Relaxed structures: amorphous SiO2/HfO2 with an oxide layer of 75% Ba and 25% Tl

Each slab has the added oxide between SiO2 below and HfO2 above. Learned potentials melted, quenched and relaxed it. DFT then relaxed only its middle, for up to 12 steps.

A slab (Ba6Hf24O103Si24Tl2), relaxed in r2SCAN:
159
Lattice="10.5 0 0 0 10.5 0 0 0 29" pbc="T T F"
O 8.038 7.598 5.07
O 9.515 9.741 5.093
O 1.297 8.131 5.156
O 1.598 0.231 5.32
O 1.614 5.299 5.273
O 8.597 4.931 5.456
O 6.602 9.758 5.549
O 2.584 2.646 5.57
Si 8.099 9.102 5.7
Si 0.568 9.525 5.653
O 4.185 0.449 6.031
Si 8.619 6.443 6.034
Si 1.216 6.733 5.996
O 0.085 3.268 6.068
Si 1.607 3.85 6.078
Si 2.69 1.112 6.153
O 10.165 6.702 6.436
Si 9.147 3.828 6.531
O 7.977 2.748 6.697
Si 5.559 10.349 6.689
O 2.138 6.81 7.331
O 8.351 9.051 7.312
O 0.426 9.484 7.279
O 6.371 1.012 7.436
O 7.773 6.522 7.407
O 2.039 4.202 7.596
O 2.243 1.185 7.722
O 9.152 0.88 7.897
Si 7.746 1.691 7.893
O 5.19 9.317 7.921
O 9.245 4.48 8.04
Si 9.56 9.828 8.067
Si 2.451 5.575 8.344
Si 8.066 5.465 8.587
O 4.051 5.562 8.589
O 6.657 4.666 8.666
Si 2.741 1.138 9.294
O 7.509 2.369 9.313
O 4.28 0.676 9.451
Si 5.297 5.083 9.526
Si 5.311 9.918 9.456
O 1.496 5.718 9.602
O 9.443 9.405 9.649
O 8.822 5.998 9.883
O 6.781 10.458 9.94
O 2.592 2.625 9.957
O 1.802 0.172 10.17
Ba 10.451 3.378 10.494
O 4.794 3.902 10.493
O 5.592 6.373 10.471
Si 7.269 1.415 10.625
O 4.832 8.85 10.572
O 8.809 1.598 11.184
Si 3.465 3.287 11.249
Si 1.872 5.977 11.171
O 3.042 7.07 11.242
Si 4.643 7.407 11.307
Si 9.46 9.041 11.274
Si 9.215 6.152 11.481
O 0.534 8.949 11.592
O 6.279 1.819 11.732
O 2.447 4.545 11.652
O 0.379 6.168 11.741
O 8.731 7.67 11.721
Si 1.478 10.272 11.754
O 8.678 4.888 12.222
O 0.505 1.011 12.286
O 8.82 10.032 12.412
O 3.693 2.369 12.468
Si 9.395 1.053 12.659
O 5.086 7.397 12.826
O 2.61 9.953 12.774
Ba 4.956 0.168 13.075
Ba 6.617 3.639 13.552
O 9.088 2.052 13.833
Si 5.602 7.494 14.412
O 6.694 8.701 14.358
Tl 0.916 3.73 14.514
O 6.281 1.363 14.929
O 6.339 6.128 14.877
O 4.357 7.928 15.329
Ba 8.987 7.159 15.528
Ba 2.065 10.07 15.538
O 8.893 0.05 15.579
O 4.993 3.676 15.758
O 7.788 3.651 15.811
Hf 6.998 10.15 15.794
O 10.441 5.19 16.138
Hf 8.889 2.024 16.178
O 0.469 2.096 16.317
Tl 2.476 6.289 16.294
O 4.83 10.349 16.348
O 0.527 8.296 16.368
Hf 6.273 4.973 16.698
Hf 5.298 1.975 16.754
O 7.207 1.067 17.376
O 6.896 8.848 17.356
Hf 4.796 8.483 17.456
O 3.408 2.057 17.554
O 7.928 5.698 17.643
O 5.091 6.375 17.621
O 2.867 8.469 17.854
O 1.407 0.019 17.988
Hf 1.546 2.09 18.124
O 9.217 2.908 18.099
O 6.071 3.407 18.128
Hf 10.156 4.839 18.054
Hf 0.356 8.718 18.303
O 1.435 4.101 18.594
O 9.969 6.88 18.663
O 9.207 9.726 18.743
O 4.837 9.783 19.065
Hf 7.335 10.052 19.141
Hf 7.725 3.246 19.49
Ba 4.045 4.642 19.543
Hf 2.85 10.024 19.514
Hf 8.081 6.498 19.556
O 9.167 4.745 19.861
O 1.914 1.351 19.986
O 7.026 1.405 20.017
O 6.682 4.985 20.048
O 7.028 8.222 19.986
O 1.512 8.609 20.015
O 2.856 3.128 21.659
O 8.108 3.128 21.663
O 2.858 6.628 21.656
O 8.11 6.627 21.662
O 2.858 10.128 21.657
O 8.109 10.128 21.661
O 0.33 10.128 21.85
O 0.328 3.129 21.854
O 5.578 3.126 21.853
O 0.329 6.629 21.853
O 5.582 6.627 21.853
O 5.58 10.128 21.854
Hf 1.444 1.379 22.14
Hf 6.696 1.378 22.146
Hf 1.444 4.88 22.14
Hf 6.695 4.876 22.144
Hf 1.445 8.378 22.138
Hf 6.696 8.378 22.143
Hf 4.107 3.126 23.244
Hf 9.358 3.127 23.247
Hf 4.109 6.627 23.24
Hf 9.359 6.628 23.246
Hf 4.108 10.126 23.243
Hf 9.361 10.127 23.244
O 2.813 1.38 23.615
O 8.065 1.38 23.621
O 2.812 4.883 23.614
O 8.063 4.879 23.62
O 2.814 8.381 23.613
O 8.064 8.38 23.619
O 0.006 1.376 23.667
O 5.255 1.377 23.67
O 0.006 4.878 23.668
O 5.253 4.876 23.666
O 0.007 8.378 23.666
O 5.255 8.376 23.666

A slab (Ba6Hf24O103Si24Tl2), relaxed in r2SCAN:
159
Lattice="10.5 0 0 0 10.5 0 0 0 30" pbc="T T F"
O 6.117 7.909 5.438
O 3.55 8.438 5.377
O 8.722 7.001 5.609
O 0.806 8.001 5.571
O 2.307 5.9 5.818
O 5.354 0.035 6.036
Si 2.321 7.546 5.999
O 6.654 5.325 6.079
Si 4.986 8.916 6.063
Si 7.18 6.887 6.169
O 6.625 2.439 6.44
Si 10.06 7.42 6.475
O 7.717 10.283 6.904
Si 6.469 0.862 6.961
O 0.992 3.598 7.012
Si 6.401 3.985 7.021
Si 1.484 5.181 7.066
O 0.138 6.085 7.236
O 9.618 8.591 7.527
O 4.889 4.062 7.591
O 2.421 7.739 7.614
O 7.299 7.582 7.654
O 4.834 8.659 7.669
Si 8.091 9.01 7.892
O 7.447 4.266 8.221
Si 1.266 2.675 8.347
O 2.571 5.163 8.292
O 0.709 1.144 8.459
O 2.889 2.609 8.538
Si 3.432 8.661 8.464
O 2.777 10.134 8.456
O 6.251 1.048 8.585
Si 3.678 4.028 8.658
Si 1.621 0.204 9.448
O 7.794 9.484 9.38
O 0.603 3.537 9.599
Si 7.559 4.737 9.779
Si 6.678 0.105 9.866
O 3.49 7.892 9.873
O 8.739 5.822 10.019
O 4.121 4.167 10.191
O 0.796 9.49 10.16
O 6.228 5.549 10.296
O 1.805 5.749 10.536
O 5.425 9.931 10.542
O 2.192 1.06 10.697
O 7.731 3.492 10.789
O 7.587 0.933 10.909
Si 0.996 4.381 10.918
Si 2.812 6.901 10.933
Si 5.012 5.05 11.21
O 9.993 7.641 11.501
Si 9.193 6.189 11.551
Si 0.664 8.723 11.581
O 4.116 6.33 11.723
Si 7.934 2.228 11.8
O 10.317 4.987 11.847
O 1.969 3.487 11.851
Si 2.585 1.989 11.951
O 2.031 7.88 11.958
O 4.196 1.992 12.101
O 9.336 2.116 12.536
O 5.344 4.292 12.573
Ba 5.07 8.856 12.586
O 8.137 6.231 12.702
O 0.562 9.703 12.877
O 6.738 2.174 12.974
Si 5.217 2.757 13.137
O 1.955 1.401 13.324
Si 1.711 10.391 13.921
O 3.068 9.539 14.018
Tl 9.186 0.504 14.206
Ba 0.773 6.199 14.359
O 4.748 2.622 14.641
Tl 6.886 6.15 14.779
O 1.001 0.136 15.34
O 2.501 4.881 15.523
O 9.29 6.141 15.939
Ba 6.645 1.958 16.113
Ba 2.528 2.496 16.143
O 7.588 4.195 16.192
O 1.636 7.253 16.573
Ba 2.946 9.362 16.749
Si 8.933 4.804 16.782
O 10.214 3.774 16.964
Hf 2.819 5.793 17.19
O 4.821 0.595 17.256
O 4.318 7.141 17.514
O 3.954 4.096 17.828
Ba 10.043 7.583 18.013
O 8.821 5.221 18.42
O 1.398 5.346 18.755
O 6.489 2.244 18.94
O 1.229 9.468 18.944
O 8.985 9.707 18.879
O 9.172 2.077 19.024
O 1.229 2.171 18.975
O 6.456 9.097 18.963
Hf 5.338 0.4 19.105
Hf 10.285 3.799 19.061
O 6.054 5.638 19.242
Hf 5.164 7.544 19.284
Hf 5.088 3.752 19.385
Hf 10.35 0.474 19.511
O 3.979 9.453 19.594
O 4.087 1.823 19.858
O 3.444 7.13 20.266
O 8.734 7.349 20.363
Hf 7.668 5.684 20.528
Hf 2.28 8.992 20.549
Hf 7.845 9.177 20.523
Hf 7.796 2.19 20.595
Hf 2.376 2.357 20.618
O 8.885 4.015 20.634
O 3.515 4.165 20.616
Hf 2.132 5.68 20.622
O 6.468 0.44 20.966
O 0.979 3.913 21.006
O 1.396 0.447 21.05
O 9.065 0.455 21.06
O 6.384 3.819 21.09
O 1.06 7.412 21.06
O 6.305 7.472 21.077
O 2.279 2.181 22.712
O 7.528 2.178 22.711
O 2.28 5.67 22.711
O 7.529 5.675 22.71
O 2.283 9.171 22.706
O 7.535 9.173 22.71
O 5 2.175 22.905
O 10.25 2.174 22.901
O 5.001 5.673 22.907
O 10.251 5.672 22.902
O 5.006 9.172 22.899
O 10.255 9.174 22.909
Hf 0.866 0.425 23.191
Hf 6.118 0.425 23.187
Hf 0.87 3.924 23.193
Hf 6.119 3.924 23.193
Hf 0.87 7.422 23.189
Hf 6.121 7.423 23.192
Hf 3.532 2.173 24.298
Hf 8.781 2.174 24.296
Hf 3.532 5.671 24.299
Hf 8.783 5.673 24.296
Hf 3.534 9.171 24.291
Hf 8.782 9.172 24.298
O 2.235 0.426 24.662
O 4.676 0.42 24.712
O 7.483 0.427 24.663
O 9.926 0.425 24.72
O 2.236 3.931 24.672
O 4.68 3.92 24.723
O 7.487 3.931 24.669
O 9.93 3.921 24.719
O 2.239 7.424 24.661
O 4.681 7.425 24.719
O 7.489 7.425 24.668
O 9.931 7.421 24.719

A slab (Ba6Hf24O103Si24Tl2), relaxed in r2SCAN:
159
Lattice="10.5 0 0 0 10.5 0 0 0 30" pbc="T T F"
O 10.174 3.996 5.426
O 0.719 6.55 5.494
O 10.313 9.225 5.586
O 7.575 3.194 5.728
O 9.475 1.37 5.817
O 2.319 4.42 5.804
O 6.128 1.006 5.904
Si 9.132 2.937 6.134
O 4.923 3.544 6.078
Si 0.816 5 6.058
Si 0.765 8.012 6.197
O 4.152 6.164 6.346
O 2.261 8.677 6.257
Si 6.217 2.586 6.405
Si 10.264 0.127 6.471
O 5.412 8.695 6.48
Si 3.755 4.588 6.577
O 3.888 0.28 6.657
O 1.303 0.606 6.687
Si 5.433 10.312 6.798
Si 2.505 10.096 7.059
Si 4.936 7.294 7.223
O 9.269 3.171 7.738
O 0.504 5.069 7.656
O 6.242 6.45 7.67
O 0.287 7.834 7.742
O 9.679 10.195 7.934
O 6.409 2.52 8.03
O 3.454 4.271 8.141
O 8.171 8.088 8.091
O 6.099 10.469 8.281
Si 9.75 4.507 8.523
O 4.032 7.667 8.527
Si 9.619 8.668 8.491
O 8.523 5.543 8.65
Si 7.463 6.754 8.663
O 2.544 9.824 8.652
Si 6.594 1.3 9.091
Si 3.57 8.845 9.582
Si 3.088 4.393 9.689
O 7.891 1.138 10.004
O 10.182 4.124 10.012
O 5.343 1.731 10.055
O 1.985 5.55 10.083
O 6.783 6.924 10.102
O 9.82 8.417 10.086
O 4.637 9.817 10.349
O 2.139 3.218 10.404
O 4.478 4.596 10.491
Si 1.026 4.432 10.867
O 3.052 8.076 10.928
Si 5 0.667 11.206
Si 7.899 0.682 11.615
Si 9.206 8.441 11.635
O 8.084 9.576 11.555
Ba 1.023 0.53 11.748
Si 6.741 6.843 11.702
O 6.332 0.705 12.142
O 3.707 1.094 12.05
Si 4.675 4.837 12.072
O 8.281 7.143 12.16
O 5.572 7.874 12.197
O 6.226 5.381 12.277
Si 3.924 7.736 12.317
O 9.091 1.396 12.367
O 0.688 4.725 12.368
O 3.736 6.092 12.566
O 10.405 8.724 12.623
O 4.309 3.564 12.973
Si 3.502 2.127 13.353
O 1.909 2.233 13.453
O 3.287 8.465 13.559
Ba 1.142 6.787 13.802
Tl 10.103 3.112 14.07
O 4.189 1.534 14.646
Ba 5.177 5.857 15.463
Tl 6.652 2.02 15.702
O 2.65 6.052 15.777
Ba 3.652 9.498 16.124
Ba 8.294 8.857 16.471
Ba 2.971 2.615 16.62
O 0.421 7.232 16.746
O 5.981 7.801 16.746
O 1.12 0.634 16.771
O 5.603 3.915 16.785
O 5.298 0.623 16.993
Si 1.558 6.062 16.963
O 1.051 4.509 17.181
O 2.157 6.543 18.413
Hf 0.398 0.611 18.527
O 7.185 5.871 18.522
O 9.655 2.362 18.611
O 9.677 9.312 18.564
O 7.047 9.486 18.616
O 6.96 2.262 18.658
O 4.641 5.874 18.688
O 4.453 9.214 18.725
O 4.426 2.512 18.791
Hf 5.894 4.128 18.77
Hf 5.894 7.591 18.78
Hf 5.69 0.627 18.908
O 10.027 5.863 19.012
Hf 0.388 3.936 19.063
Hf 0.541 7.746 19.133
O 1.668 2.087 19.168
O 1.666 9.624 19.165
Hf 8.31 2.295 20.235
O 2.032 4.337 20.169
Hf 8.38 5.867 20.213
Hf 3.271 5.964 20.198
Hf 3.234 2.602 20.326
O 7.279 7.632 20.346
Hf 3.248 9.21 20.308
Hf 8.349 9.443 20.257
O 7.28 4.119 20.364
O 4.178 0.634 20.609
O 7.13 0.603 20.567
O 9.741 0.604 20.642
O 1.986 7.561 20.601
O 9.752 4 20.744
O 4.525 4.205 20.72
O 4.565 7.602 20.702
O 9.767 7.756 20.723
O 3.34 2.392 22.381
O 8.591 2.394 22.386
O 3.332 5.878 22.384
O 8.581 5.878 22.386
O 3.338 9.382 22.383
O 8.591 9.382 22.384
O 0.614 2.384 22.576
O 5.865 2.387 22.578
O 0.608 5.88 22.58
O 5.857 5.886 22.585
O 0.615 9.379 22.572
O 5.861 9.383 22.579
Hf 4.75 0.637 22.867
Hf 10.001 0.631 22.866
Hf 4.744 4.135 22.871
Hf 9.991 4.131 22.872
Hf 4.744 7.634 22.871
Hf 9.996 7.63 22.868
Hf 2.082 2.383 23.964
Hf 7.333 2.386 23.968
Hf 2.077 5.879 23.968
Hf 7.328 5.884 23.971
Hf 2.081 9.379 23.963
Hf 7.331 9.383 23.965
O 3.372 0.635 24.332
O 8.624 0.636 24.332
O 3.368 4.133 24.342
O 8.618 4.135 24.347
O 3.369 7.631 24.339
O 8.621 7.632 24.337
O 0.933 0.629 24.391
O 6.184 0.635 24.394
O 0.927 4.13 24.398
O 6.177 4.135 24.4
O 0.929 7.632 24.396
O 6.179 7.638 24.401

A slab (Ba6Hf24O103Si24Tl2), relaxed in r2SCAN:
159
Lattice="10.5 0 0 0 10.5 0 0 0 30" pbc="T T F"
O 3.506 0.895 5.394
O 6.03 0.002 5.521
O 0.724 1.404 5.545
O 8.492 1.073 5.622
O 3.828 8.836 5.833
Si 4.524 10.298 6.057
Si 2.151 1.126 6.277
Si 9.848 1.529 6.402
O 1.508 7.546 6.395
Si 7.138 0.727 6.467
O 4.62 3.964 6.506
O 7.426 4.479 6.45
O 1.972 4.996 6.603
O 9.909 5.659 6.685
O 9.697 3.078 6.808
Si 2.565 8.672 6.877
O 6.497 2.115 7.038
O 1.912 10.171 6.999
Si 6.124 3.7 7.109
Si 0.924 6.165 7.069
O 2.488 2.455 7.173
Si 3.104 3.962 7.174
Si 8.919 4.444 7.156
O 4.598 0.019 7.695
O 9.974 0.565 7.715
O 7.571 10.186 7.651
O 3.237 8.404 8.352
Si 8.942 10.105 8.533
O 3.309 4.565 8.639
O 0.801 6.593 8.638
O 6.092 4.233 8.653
O 8.658 4.427 8.775
O 9.435 8.549 8.767
Si 4.135 9.627 8.98
Si 10.3 7.459 9.616
Si 7.303 4.585 9.657
O 3.242 0.16 9.875
O 5.335 9.126 9.958
O 9.308 0.111 10.063
Si 3.254 4.776 10.22
O 6.81 6.034 10.27
O 4.147 6.075 10.591
O 9.438 6.459 10.569
O 1.725 4.97 10.699
O 0.451 8.485 10.71
O 7.405 3.574 10.903
O 3.957 3.568 11.057
Si 10.367 9.963 11.148
Si 5.577 6.14 11.339
Si 2.889 0.261 11.452
O 1.281 0.118 11.579
Si 5.421 9.064 11.597
O 10.417 3.407 12.008
Si 0.995 4.537 12.104
O 5.515 7.545 12.121
O 3.988 9.697 12.142
Si 9.313 6.356 12.204
O 6.813 9.696 12.152
O 3.087 1.588 12.3
Si 7.219 4.06 12.456
O 5.832 4.982 12.45
O 9.48 10.047 12.5
Si 3.575 3.117 12.582
O 0.331 5.967 12.733
O 8.361 5.193 12.774
O 8.656 7.704 12.818
O 2.289 4.074 13.029
Si 8.152 9.252 13.069
O 7.296 2.871 13.486
Tl 9.522 2.147 13.73
O 4.449 2.976 13.895
Ba 2.067 7.999 14.603
O 7.899 9.671 14.562
Ba 5.978 0.972 15.134
Ba 2.093 2.402 15.289
Tl 5.385 4.741 15.386
O 1.59 10.293 15.548
O 3.136 6.081 15.773
O 3.966 9.135 16.157
Ba 9.178 5.458 16.34
O 1.063 4.416 16.363
Ba 9.623 10.249 16.522
O 0.382 7.5 16.714
O 4.058 1.429 16.907
O 7.671 1.907 16.863
Si 2.435 5.093 16.855
O 3.644 3.995 17.125
Hf 2.801 10.333 17.126
O 7.23 6.881 17.312
O 1.129 1.266 17.626
Ba 4.635 7.249 17.676
O 2.192 5.911 18.285
Hf 4.226 2.529 18.628
O 5.963 3.804 18.621
O 2.16 8.938 18.572
Hf 7.625 2.466 18.699
O 9.421 3.662 18.686
Hf 0.691 7.408 18.65
O 9.452 6.307 18.776
O 9.506 8.876 18.764
O 6.204 8.952 18.755
Hf 7.812 7.634 18.96
Hf 0.484 2.292 19.16
O 2.343 3.227 19.154
O 3.619 0.617 19.343
O 9.079 1.13 19.305
O 6.082 1.347 19.449
O 4.237 5.941 20.095
Hf 2.486 4.918 20.291
Hf 9.441 4.955 20.325
O 7.431 6.18 20.314
Hf 5.801 10.059 20.27
O 0.85 0.766 20.442
Hf 5.878 4.826 20.397
O 0.806 6.052 20.391
Hf 2.41 9.911 20.371
Hf 9.608 10.057 20.407
O 4.278 3.459 20.796
O 7.718 3.602 20.779
O 0.682 8.737 20.8
O 7.709 9.174 20.799
O 0.501 3.58 20.851
O 4.173 8.97 20.861
O 2.423 4.771 22.472
O 5.928 4.77 22.468
O 9.438 4.77 22.472
O 2.432 10.019 22.48
O 5.936 10.02 22.481
O 9.437 10.021 22.476
O 2.435 2.243 22.672
O 5.939 2.245 22.669
O 9.438 2.244 22.674
O 2.431 7.495 22.673
O 5.932 7.494 22.664
O 9.431 7.495 22.667
Hf 0.686 3.361 22.96
Hf 4.185 3.36 22.954
Hf 7.689 3.359 22.956
Hf 0.681 8.612 22.96
Hf 4.183 8.612 22.964
Hf 7.683 8.612 22.96
Hf 2.437 0.774 24.063
Hf 5.938 0.777 24.063
Hf 9.437 0.773 24.064
Hf 2.429 6.022 24.057
Hf 5.93 6.024 24.052
Hf 9.431 6.026 24.057
O 0.682 4.732 24.434
O 4.178 4.731 24.423
O 7.682 4.734 24.424
O 0.684 9.981 24.435
O 4.186 9.982 24.436
O 7.691 9.981 24.433
O 0.688 1.924 24.49
O 4.189 1.924 24.483
O 7.687 1.924 24.49
O 0.678 7.174 24.487
O 4.183 7.171 24.485
O 7.679 7.174 24.484

A slab (Ba6Hf24O103Si24Tl2), relaxed in r2SCAN:
159
Lattice="10.5 0 0 0 10.5 0 0 0 29" pbc="T T F"
O 4.682 3.587 5.067
O 5.248 6.187 5.144
O 3.889 1.062 5.151
O 7.399 4.626 5.179
O 4.439 8.883 5.241
O 2.062 2.992 5.503
O 0.279 1.008 5.583
Si 5.783 4.693 5.562
Si 3.622 2.554 5.79
O 9.86 3.636 5.755
O 8.658 9.953 5.839
O 9.553 6.292 5.913
Si 5.192 7.603 5.939
Si 4.602 10.347 5.948
O 6.201 0.14 6.116
Si 0.587 2.57 6.075
Si 8.778 4.847 6.079
O 6.732 8.081 6.216
O 0.325 8.695 6.35
Si 10.162 10.208 6.381
Si 7.301 9.563 6.618
Si 10.303 7.266 7.004
O 5.727 4.439 7.154
O 4.367 7.405 7.309
O 3.867 2.398 7.409
O 4.069 10.345 7.493
O 8.222 4.952 7.626
O 1.017 6.368 7.62
O 0.714 2.523 7.691
O 10.142 0.188 7.935
O 9.318 7.638 8.248
O 7.586 9.566 8.221
Si 6.739 4.906 8.312
Si 4.22 1.172 8.435
Si 10.347 1.604 8.702
Si 4.479 6.776 8.782
O 3.269 5.645 8.887
O 8.981 2.384 8.963
Si 1.662 5.965 9.047
O 5.971 6.173 8.995
O 5.636 1.274 9.207
Si 8.504 8.678 9.237
O 3.143 1.316 9.599
O 6.885 3.904 9.567
O 1.52 7.362 9.84
O 0.91 4.789 9.896
O 0.673 1.287 10.033
O 4.116 7.773 10.031
Si 8.143 3.042 10.162
O 9.496 9.506 10.241
O 7.454 8.034 10.301
Si 2.087 0.731 10.618
Si 2.651 8.093 10.725
O 2.314 9.646 10.662
Si 5.958 1.249 10.851
O 9.02 4.173 10.944
O 7.517 1.847 11.019
O 6.017 10.151 11.227
Si 0.074 4.564 11.301
Si 6.797 8.777 11.645
O 5.048 2.172 11.742
Ba 5.725 5.145 11.945
Si 9.588 9.667 11.87
O 2.098 1.218 12.163
O 0.577 3.293 12.17
O 0.207 5.922 12.16
O 2.442 7.452 12.206
O 10.03 0.669 12.289
O 6.042 7.712 12.527
O 0.128 8.596 12.493
O 8.12 9.357 12.501
Si 0.67 1.758 12.779
Si 0.925 7.218 12.91
O 6.354 4.294 14.003
O 0.645 1.812 14.352
Ba 5.011 1.886 14.392
O 1.036 7.045 14.467
Tl 4.337 7.286 14.597
Tl 8.604 2.152 14.711
O 4.583 9.655 14.693
O 9.085 4.374 15.174
Ba 6.978 9.19 15.211
Ba 2.16 10.008 15.296
Ba 1.348 4.204 15.389
Hf 7.224 4.773 15.73
O 6.607 6.747 15.782
O 3.098 2.078 15.927
O 6.343 3.023 16.413
Ba 10.167 7.1 17.031
O 1.895 8.488 17.442
O 8.028 8.465 17.474
O 7.998 5.594 17.628
O 1.802 5.715 17.609
O 1.311 0.559 17.718
O 8.46 0.579 17.704
O 1.214 3.099 17.718
O 4.891 8.392 17.665
O 4.971 0.846 17.775
O 8.602 3.057 17.822
O 4.877 5.796 17.784
Hf 3.012 1.791 17.866
Hf 6.829 1.867 18.023
Hf 6.583 7.124 18.015
Hf 3.241 7.156 18.161
Hf 10.168 1.868 18.315
O 3.388 3.373 19.024
Hf 1.389 4.547 19.237
O 10.181 8.619 19.157
Hf 1.429 9.609 19.225
Hf 8.407 9.604 19.202
O 6.541 3.341 19.325
Hf 8.483 4.508 19.292
Hf 4.935 9.786 19.261
Hf 4.947 4.582 19.368
O 6.624 8.556 19.549
O 3.142 0.566 19.65
O 10.176 5.745 19.571
O 3.2 8.522 19.643
O 6.697 0.583 19.712
O 10.211 3.266 19.733
O 10.162 0.538 19.787
O 3.149 5.826 19.794
O 6.68 5.871 19.765
O 1.417 4.676 21.401
O 4.916 4.676 21.4
O 8.411 4.678 21.403
O 1.427 9.926 21.397
O 4.928 9.926 21.401
O 8.422 9.928 21.397
O 1.419 1.955 21.59
O 4.921 1.954 21.597
O 8.419 1.958 21.594
O 1.421 7.205 21.595
O 4.923 7.205 21.597
O 8.422 7.205 21.596
Hf 3.17 0.841 21.88
Hf 6.671 0.841 21.884
Hf 10.169 0.843 21.876
Hf 3.171 6.092 21.881
Hf 6.67 6.09 21.885
Hf 10.169 6.092 21.883
Hf 1.417 3.427 22.984
Hf 4.917 3.429 22.986
Hf 8.417 3.428 22.987
Hf 1.423 8.679 22.982
Hf 4.925 8.679 22.987
Hf 8.424 8.679 22.984
O 10.173 9.975 23.349
O 3.165 2.284 23.406
O 6.668 2.281 23.411
O 10.169 2.28 23.407
O 3.166 4.726 23.358
O 6.66 4.723 23.361
O 10.162 4.723 23.357
O 3.172 7.535 23.406
O 6.674 7.531 23.412
O 10.174 7.533 23.411
O 3.175 9.977 23.358
O 6.676 9.975 23.36

A slab (Ba6Hf24O103Si24Tl2), relaxed in r2SCAN:
159
Lattice="10.5 0 0 0 10.5 0 0 0 30" pbc="T T F"
O 6.951 3.549 5.426
O 6.337 0.711 5.496
O 4.456 2.57 5.797
O 8.089 6.135 5.752
O 9.718 8.455 5.809
Si 6.037 2.273 5.938
O 7.079 8.586 5.978
O 1.895 8.942 5.96
O 0.237 0.528 6.103
Si 8.378 7.651 6.344
O 2.039 2.406 6.433
Si 7.242 4.876 6.399
Si 0.393 9.435 6.402
Si 6.135 9.835 6.418
O 3.613 6.975 6.488
O 4.548 9.423 6.468
O 5.799 5.492 6.792
Si 3.227 8.515 6.815
O 9.952 2.892 6.924
Si 0.662 1.818 7.009
Si 3.451 2.865 7.053
O 3.433 4.455 7.335
Si 4.321 5.8 7.358
O 6.229 2.314 7.535
O 8.01 4.345 7.743
O 8.595 7.397 7.931
O 6.647 10.227 7.915
O 0.296 9.447 8.015
Si 8.977 3.139 8.207
O 2.76 8.645 8.389
Si 6.831 1.205 8.536
O 3.767 2.085 8.47
O 0.946 1.65 8.62
O 8.358 1.677 8.638
O 4.397 6.359 8.855
Si 1.286 8.733 9.077
O 0.512 7.299 9.254
Si 9.314 7.558 9.377
O 9.882 3.458 9.556
O 6.028 1.321 9.906
Si 4.574 2.087 9.867
O 9.07 9.061 9.936
Si 0.261 2.123 10.012
O 4.872 3.621 10.192
Si 4.308 6.869 10.403
O 8.661 6.605 10.514
O 1.092 9.542 10.482
O 9.783 0.989 10.587
O 4.979 8.32 10.808
O 2.822 6.76 10.917
O 3.814 1.314 11.031
Si 10.024 9.906 10.954
O 1.229 2.522 11.249
O 5.452 5.924 11.15
Si 5.206 4.411 11.559
Ba 0.955 5.436 11.65
Si 8.43 6.975 12.161
O 6.419 3.702 12.361
O 7.157 8.079 12.389
Si 5.521 8.454 12.351
O 3.869 4.362 12.48
O 9.627 9.79 12.455
Si 3.968 0.78 12.552
O 9.913 7.241 12.699
O 5.106 10.105 12.686
Si 1.273 1.896 12.845
O 8.106 5.523 12.815
O 2.356 0.598 12.866
Ba 8.017 1.268 12.861
O 10.374 1.645 13.453
O 4.702 7.657 13.462
O 4.414 1.99 13.571
O 2.004 3.119 13.626
Si 7.179 4.493 13.658
Si 3.587 3.419 13.779
Ba 1.166 8.895 13.916
O 7.919 3.336 14.472
O 6.139 5.342 14.502
O 3.857 4.227 15.102
Hf 4.506 6.386 15.086
O 2.514 7.018 15.181
O 2.236 0.12 15.912
O 5.681 7.547 16.208
O 0.505 8.488 16.442
Tl 4.584 10.201 16.369
O 9.618 0.508 16.89
Ba 8.361 8.401 16.87
Ba 8.354 2.7 16.974
O 3.852 5.979 17.111
Hf 1.967 7.211 17.099
Hf 0.921 10.406 17.285
Ba 3.709 3.432 17.54
O 0.785 5.894 17.97
O 3.472 8.399 18.028
Hf 5.301 6.989 18.131
O 7.406 6.377 18.204
O 6.065 2.077 18.323
O 1.723 1.469 18.502
O 6.145 8.838 18.579
O 1.194 8.893 18.882
O 5.524 5.122 19.201
O 9.334 4.2 19.335
O 2.631 5.061 19.537
O 8.818 9.171 19.603
Hf 7.731 5.353 19.848
Hf 0.602 5.215 19.863
Hf 3.062 8.876 19.961
O 3.96 0.221 20.066
Hf 5.699 1.844 20.187
O 9.564 6.614 20.242
O 4.284 7.262 20.217
Hf 2.357 1.645 20.32
Tl 9.342 1.796 20.33
O 3.993 2.949 20.337
Hf 7.012 8.839 20.259
Hf 10.464 8.418 20.427
Hf 4.186 5.224 20.611
O 6.853 3.467 20.84
O 6.74 0.182 20.905
O 1.261 3.327 20.851
O 6.934 6.931 20.93
O 1.554 7.158 20.859
O 1.499 10.307 20.92
O 0.114 1.725 22.514
O 5.363 1.726 22.52
O 0.114 5.226 22.515
O 5.363 5.225 22.521
O 0.115 8.725 22.516
O 5.364 8.725 22.52
O 2.641 1.72 22.715
O 7.889 1.721 22.716
O 2.641 5.221 22.714
O 7.89 5.221 22.715
O 2.643 8.721 22.712
O 7.892 8.72 22.716
Hf 1.529 3.47 22.998
Hf 6.778 3.471 23.004
Hf 1.529 6.97 22.998
Hf 6.778 6.97 23.004
Hf 1.53 10.47 22.999
Hf 6.779 10.469 23.005
Hf 4.114 1.719 24.105
Hf 9.366 1.72 24.099
Hf 4.113 5.22 24.104
Hf 9.365 5.22 24.101
Hf 4.114 8.719 24.103
Hf 9.366 8.719 24.102
O 0.161 3.472 24.471
O 2.969 3.471 24.526
O 5.41 3.472 24.478
O 8.221 3.471 24.526
O 0.162 6.973 24.473
O 2.968 6.97 24.526
O 5.41 6.973 24.478
O 8.221 6.97 24.529
O 0.161 10.474 24.472
O 2.969 10.47 24.527
O 5.41 10.472 24.477
O 8.221 10.47 24.528
